Relaxed structures from a DFT study of the etch step Cl2(g) → Cl (on 1 Hf and 1 O) + Cl (on 2 Hf) (Cl2 breaking its Cl-Cl bond) on bare monoclinic HfO2(001)

They can include metastable forms and reference structures, such as a clean host or a free molecule. Learned potentials proposed many of the starting structures, and made any amorphous part.

A slab (Cl2Hf32O64), relaxed in r2SCAN+rVV10 with the first 24 atoms held:
98
Lattice="10.179 0 0 0 10.3684 0 0 0 25" pbc="T T F"
O 4.043 3.686 6
O 9.132 3.686 6
O 4.043 8.87 6
O 9.132 8.87 6
O 1.29 1.035 6.263
O 6.38 1.035 6.263
O 1.29 6.219 6.263
O 6.38 6.219 6.263
Hf 2.806 4.949 6.895
Hf 7.896 4.949 6.895
Hf 2.806 10.133 6.895
Hf 7.896 10.133 6.895
Hf 0.106 2.399 7.099
Hf 5.196 2.399 7.099
Hf 0.106 7.583 7.099
Hf 5.196 7.583 7.099
O 1.55 3.67 7.667
O 6.64 3.67 7.667
O 1.55 8.854 7.667
O 6.64 8.854 7.667
O 3.633 1.3 7.998
O 8.723 1.3 7.998
O 3.633 6.484 7.998
O 8.723 6.484 7.998
O 3.924 3.966 8.595
O 9.014 3.967 8.594
O 3.924 9.151 8.597
O 9.016 9.15 8.592
O 0.875 1.6 8.985
O 5.962 1.602 8.988
O 0.874 6.784 8.983
O 5.963 6.785 8.986
Hf 2.461 2.817 9.474
Hf 7.55 2.819 9.472
Hf 2.46 8.001 9.473
Hf 7.552 8.002 9.471
Hf 4.743 0.241 9.819
Hf 9.834 0.239 9.816
Hf 4.743 5.423 9.816
Hf 9.832 5.425 9.816
O 1.227 4.179 10.292
O 6.316 4.178 10.295
O 1.229 9.363 10.292
O 6.322 9.369 10.286
O 3.196 1.323 10.729
O 8.288 1.326 10.724
O 3.197 6.507 10.722
O 8.286 6.509 10.725
O 3.583 3.86 11.212
O 8.67 3.867 11.208
O 3.587 9.05 11.217
O 8.681 9.053 11.205
O 0.465 1.013 11.647
O 0.468 6.202 11.639
O 5.549 6.19 11.648
O 5.55 1.007 11.654
Hf 7.126 4.949 12.121
Hf 2.044 4.958 12.116
Hf 2.041 10.135 12.121
Hf 7.133 10.135 12.115
Hf 4.317 2.369 12.475
Hf 9.405 2.374 12.461
Hf 4.327 7.561 12.469
Hf 9.421 7.566 12.463
O 0.797 3.616 12.948
O 0.838 8.765 12.95
O 5.934 8.754 12.932
O 5.905 3.586 12.951
O 7.937 1.228 13.344
O 2.856 6.419 13.34
O 7.932 6.429 13.343
O 2.848 1.219 13.353
O 3.139 3.898 13.921
O 8.233 3.899 13.927
O 8.27 9.075 13.919
O 3.163 9.079 13.962
O 0.128 1.539 14.269
O 5.21 1.529 14.301
O 0.14 6.713 14.269
O 5.228 6.71 14.278
Hf 1.554 2.833 14.832
Hf 6.676 2.785 14.839
Hf 6.733 7.93 14.797
Hf 1.601 7.97 14.848
Hf 9.067 0.245 15.043
Hf 3.98 5.412 15.037
Hf 9.072 5.421 15.038
Hf 3.912 0.28 15.076
O 5.587 9.349 15.626
O 0.375 4.175 15.698
O 5.498 4.155 15.673
O 0.408 9.347 15.658
O 7.834 1.511 15.941
O 2.702 1.598 15.927
O 2.715 6.631 15.934
O 7.84 6.676 15.947
Cl 4.03 9.311 17.341
Cl 2.435 9.512 18.657

A slab (Cl2Hf32O64), relaxed in r2SCAN+rVV10 with the first 24 atoms held:
98
Lattice="10.179 0 0 0 10.3684 0 0 0 25" pbc="T T F"
O 4.043 3.686 6
O 9.132 3.686 6
O 4.043 8.87 6
O 9.132 8.87 6
O 1.29 1.035 6.263
O 6.38 1.035 6.263
O 1.29 6.219 6.263
O 6.38 6.219 6.263
Hf 2.806 4.949 6.895
Hf 7.896 4.949 6.895
Hf 2.806 10.133 6.895
Hf 7.896 10.133 6.895
Hf 0.106 2.399 7.099
Hf 5.196 2.399 7.099
Hf 0.106 7.583 7.099
Hf 5.196 7.583 7.099
O 1.55 3.67 7.667
O 6.64 3.67 7.667
O 1.55 8.854 7.667
O 6.64 8.854 7.667
O 3.633 1.3 7.998
O 8.723 1.3 7.998
O 3.633 6.484 7.998
O 8.723 6.484 7.998
O 3.923 3.967 8.598
O 9.016 3.966 8.591
O 3.924 9.149 8.596
O 9.014 9.152 8.595
O 0.874 1.601 8.984
O 5.964 1.599 8.985
O 0.874 6.784 8.985
O 5.961 6.787 8.988
Hf 2.459 2.819 9.474
Hf 7.553 2.817 9.469
Hf 2.46 8.002 9.475
Hf 7.55 8.002 9.471
Hf 4.745 0.238 9.815
Hf 9.833 0.241 9.817
Hf 4.743 5.425 9.819
Hf 9.834 5.423 9.816
O 1.228 4.182 10.294
O 6.323 4.186 10.283
O 1.225 9.362 10.293
O 6.316 9.36 10.295
O 3.198 1.322 10.723
O 8.288 1.326 10.724
O 3.193 6.505 10.729
O 8.286 6.51 10.725
O 3.585 3.866 11.217
O 8.683 3.869 11.201
O 3.581 9.042 11.216
O 8.67 9.051 11.211
O 0.47 1.018 11.642
O 5.552 1.005 11.643
O 0.464 6.201 11.646
O 5.547 6.189 11.656
Hf 7.132 4.947 12.113
Hf 2.046 4.965 12.121
Hf 2.043 10.139 12.118
Hf 7.126 10.134 12.121
Hf 4.323 2.37 12.463
Hf 9.423 2.385 12.462
Hf 4.315 7.55 12.48
Hf 9.399 7.556 12.463
O 5.93 3.564 12.921
O 0.802 8.789 12.95
O 0.84 3.595 12.955
O 5.901 8.776 12.955
O 2.856 1.228 13.341
O 7.949 1.234 13.338
O 7.933 6.409 13.343
O 2.85 6.409 13.359
O 8.262 3.89 13.911
O 3.138 9.084 13.935
O 8.232 9.081 13.933
O 3.175 3.89 13.961
O 0.146 1.538 14.272
O 5.227 1.522 14.271
O 0.12 6.72 14.274
O 5.217 6.716 14.299
Hf 6.718 2.76 14.802
Hf 1.563 8 14.821
Hf 6.66 7.994 14.846
Hf 1.579 2.817 14.852
Hf 9.075 0.241 15.031
Hf 3.96 0.254 15.043
Hf 9.037 5.441 15.04
Hf 4.012 5.382 15.081
O 5.592 4.164 15.617
O 0.371 4.174 15.671
O 0.4 9.351 15.681
O 5.473 9.354 15.681
O 2.718 1.51 15.938
O 7.844 1.485 15.939
O 2.715 6.733 15.934
O 7.818 6.717 15.942
Cl 3.145 5.041 17.542
Cl 3.839 3.449 18.65

A slab (Cl2Hf32O64), relaxed in r2SCAN+rVV10 with the first 24 atoms held:
98
Lattice="10.179 0 0 0 10.3684 0 0 0 25" pbc="T T F"
O 4.043 3.686 6
O 9.132 3.686 6
O 4.043 8.87 6
O 9.132 8.87 6
O 1.29 1.035 6.263
O 6.38 1.035 6.263
O 1.29 6.219 6.263
O 6.38 6.219 6.263
Hf 2.806 4.949 6.895
Hf 7.896 4.949 6.895
Hf 2.806 10.133 6.895
Hf 7.896 10.133 6.895
Hf 0.106 2.399 7.099
Hf 5.196 2.399 7.099
Hf 0.106 7.583 7.099
Hf 5.196 7.583 7.099
O 1.55 3.67 7.667
O 6.64 3.67 7.667
O 1.55 8.854 7.667
O 6.64 8.854 7.667
O 3.633 1.3 7.998
O 8.723 1.3 7.998
O 3.633 6.484 7.998
O 8.723 6.484 7.998
O 3.928 3.973 8.59
O 9.013 3.957 8.588
O 3.925 9.147 8.605
O 9.024 9.155 8.554
O 0.873 1.603 8.991
O 5.965 1.588 8.998
O 0.874 6.782 8.974
O 5.963 6.775 8.983
Hf 7.573 7.981 9.442
Hf 2.471 2.808 9.466
Hf 7.552 2.814 9.48
Hf 2.466 7.986 9.479
Hf 4.751 0.224 9.838
Hf 9.834 0.229 9.808
Hf 4.733 5.431 9.82
Hf 9.852 5.405 9.807
O 1.236 4.154 10.301
O 6.304 4.178 10.301
O 6.295 9.304 10.323
O 1.253 9.382 10.28
O 3.19 1.307 10.738
O 8.263 1.293 10.748
O 3.175 6.467 10.705
O 8.291 6.473 10.696
O 8.705 9.024 11.072
O 3.581 3.841 11.191
O 8.651 3.818 11.193
O 3.613 9.046 11.236
O 0.502 6.196 11.594
O 0.425 0.987 11.677
O 5.54 1 11.68
O 5.564 6.244 11.676
Hf 7.139 4.948 12.093
Hf 2.065 4.98 12.093
Hf 7.178 10.108 12.08
Hf 2.053 10.154 12.114
Hf 9.473 7.609 12.392
Hf 9.358 2.332 12.519
Hf 4.293 2.366 12.473
Hf 4.452 7.668 12.541
O 0.687 3.691 12.936
O 0.941 8.711 12.896
O 5.801 3.675 12.96
O 5.967 8.878 13.099
O 7.989 6.447 13.286
O 2.892 6.54 13.328
O 7.783 1.221 13.402
O 2.72 1.327 13.358
O 8.461 9.055 13.63
O 8.166 3.888 13.841
O 3.075 3.99 13.854
O 3.183 9.185 13.986
O 0.205 6.688 14.206
O 10.177 1.548 14.352
O 5.104 1.563 14.372
O 5.263 6.867 14.419
Hf 1.782 7.8 14.714
Hf 1.44 2.882 14.769
Hf 6.564 2.887 14.839
Hf 7.08 7.827 14.772
Hf 9.175 5.312 14.93
Hf 4.042 5.422 15.002
Hf 8.641 0.285 15.121
Hf 3.67 0.487 15.167
O 0.235 9.206 15.628
O 5.429 4.207 15.749
O 0.378 4.178 15.764
O 7.95 6.421 15.914
O 2.714 6.52 15.925
O 7.376 9.358 15.92
O 7.757 1.825 15.976
O 2.6 1.852 15.991
Cl 1.513 9.501 16.732
Cl 4.541 9.665 17.046
